Relaxed point defects in Be2SiSnAs4 (Pc)

Each is one defect in a periodic cell, named by the atoms that it adds and removes. Nearby atoms may have rearranged, and its site needn't be the most stable one. Unless it was free, the lattice is the bulk crystal's, which may come from another functional.

One interstitial H atom (As24Be12HSi6Sn6, charge +1), loosely relaxed in r2SCAN+rVV10:
49
Lattice="-3.8523 -7.7226 5.4769 3.8631 7.7226 5.4794 -7.7154 7.7226 -0.0025" pbc="T T T"
As -1.878 -0.722 1.27
As -5.891 6.701 1.32
As -2.179 2.696 1.404
As -5.618 2.974 1.498
Sn -1.945 -2.827 2.743
Be -1.965 0.938 2.731
Si -5.804 0.952 2.728
Be -5.817 4.88 2.746
Sn -1.973 4.886 2.728
Si -5.78 8.633 2.707
Be 1.882 4.485 3.03
As -3.811 0.785 4
As -0.071 1.065 4.025
As -3.807 8.481 4.008
As -4.081 -2.673 4.137
As -7.811 1.04 4.064
As -4.093 5.071 4.142
As -7.551 4.788 4.232
As -4.064 12.76 4.18
As 0.091 4.772 4.282
Be -3.974 -0.904 5.431
Si -7.63 6.859 5.387
Sn -3.896 -4.845 5.494
Si -7.738 -0.905 5.462
Be -7.725 2.872 5.482
Sn -3.892 2.894 5.481
Be -0.038 2.856 5.511
Be -3.88 6.815 5.481
Si -0.004 6.827 5.485
Sn -3.868 10.563 5.514
Be -0.038 10.598 5.483
Be -3.907 14.543 5.485
As -2.009 -0.706 6.612
As -5.75 -0.721 6.744
As -2.017 6.739 6.812
As -5.714 7.011 6.754
As -6.017 2.696 6.888
As -9.468 2.918 6.945
As -6.019 10.431 6.892
As -1.771 3.023 6.969
H -1.704 -1.836 7.573
Be -5.823 0.935 8.213
Sn -5.806 4.882 8.209
Be -1.961 4.916 8.231
Be -5.815 8.674 8.219
Si -1.932 1.055 8.259
As 0.062 0.767 9.493
As -3.962 1.033 9.547
As -3.694 4.793 9.707

One interstitial H atom (As24Be12HSi6Sn6, charge -1), loosely relaxed in r2SCAN+rVV10:
49
Lattice="-3.8523 -7.7226 5.4769 3.8631 7.7226 5.4794 -7.7154 7.7226 -0.0025" pbc="T T T"
As -1.832 -0.764 1.286
As -5.873 6.689 1.32
As -2.105 2.665 1.435
As -5.598 2.937 1.524
Be -5.792 4.855 2.749
Si -5.784 8.619 2.731
Sn -1.923 -2.873 2.767
Si -5.767 0.911 2.759
Be -1.938 0.894 2.759
Sn -1.912 4.855 2.768
As -3.774 0.727 4.034
As -3.804 8.452 4.021
As -7.796 0.983 4.076
As -0.062 0.982 4.091
As -4.064 5.029 4.142
As -4.058 -2.718 4.166
As -7.505 4.729 4.233
As 0.217 4.774 4.245
As -0.138 8.729 4.172
As -4.054 12.745 4.157
Sn -3.854 -4.957 5.436
Be -3.875 14.555 5.43
Be -3.827 -0.972 5.495
Si -7.689 -0.948 5.493
Be -7.707 2.816 5.508
Sn -3.816 2.85 5.517
Be 0.034 2.86 5.495
Si -7.667 6.745 5.482
Be -3.852 6.774 5.486
Si 0.023 6.793 5.513
Sn -3.835 10.563 5.499
Be 0.003 10.546 5.55
As -1.938 -1.142 6.779
As -5.686 -0.76 6.761
As -1.992 6.689 6.84
As -5.68 6.959 6.761
As -5.976 2.667 6.909
As -1.677 3.037 6.948
As -5.967 10.382 6.904
H -3.503 0.995 7.024
As -9.464 2.909 6.963
Si -2.273 0.941 7.938
Be -1.9 -2.912 8.228
Sn -5.767 4.852 8.244
Be -5.804 0.897 8.259
Be -1.914 4.867 8.254
Be -5.853 8.606 8.251
As -0.086 0.732 9.375
As -3.655 4.736 9.748

One interstitial H atom (As24Be12HSi6Sn6, atomic moments summing to 0.5 μB), loosely relaxed in r2SCAN+rVV10:
49
Lattice="-3.8523 -7.7226 5.4769 3.8631 7.7226 5.4794 -7.7154 7.7226 -0.0025" pbc="T T T"
As -1.873 -0.715 1.273
As -5.893 6.667 1.326
As -2.156 2.708 1.401
As -5.613 2.982 1.496
Be -1.959 0.948 2.734
Si -5.815 0.975 2.719
Sn -1.939 4.893 2.742
Si -5.784 8.613 2.701
Sn -1.941 -2.821 2.756
Be -5.81 4.861 2.759
As -3.822 0.798 3.981
As -0.07 1.06 4.036
As -3.806 8.48 4.012
As -7.818 1.043 4.07
As -4.077 5.066 4.143
As -4.075 -2.648 4.155
As -4.073 12.768 4.176
As -7.544 4.791 4.255
As 0.123 4.757 4.298
Be -3.966 -0.856 5.417
Si -7.668 6.873 5.413
Sn -3.851 -4.839 5.502
Si -7.738 -0.909 5.472
Be -7.726 2.87 5.493
Sn -3.866 2.885 5.49
Be -0.043 2.852 5.528
Be -3.879 6.816 5.48
Si -0.004 6.819 5.485
Sn -3.863 10.583 5.5
Be -0.027 10.601 5.488
Be -3.9 14.531 5.485
As -2.033 -0.62 6.566
As -5.741 -0.715 6.746
As -5.718 7.009 6.747
As -2.02 6.749 6.819
As -6.004 2.702 6.89
As -6.012 10.433 6.899
As -9.44 2.901 6.984
As -1.763 3.04 6.999
H -1.937 -2.075 7.409
Be -5.818 0.94 8.221
Si -1.93 1.033 8.241
Sn -5.81 4.893 8.22
Be -1.95 4.943 8.243
Be -5.82 8.666 8.221
Be -1.952 -3.198 8.459
As 0.058 0.762 9.498
As -3.952 1.037 9.554
As -3.687 4.796 9.711
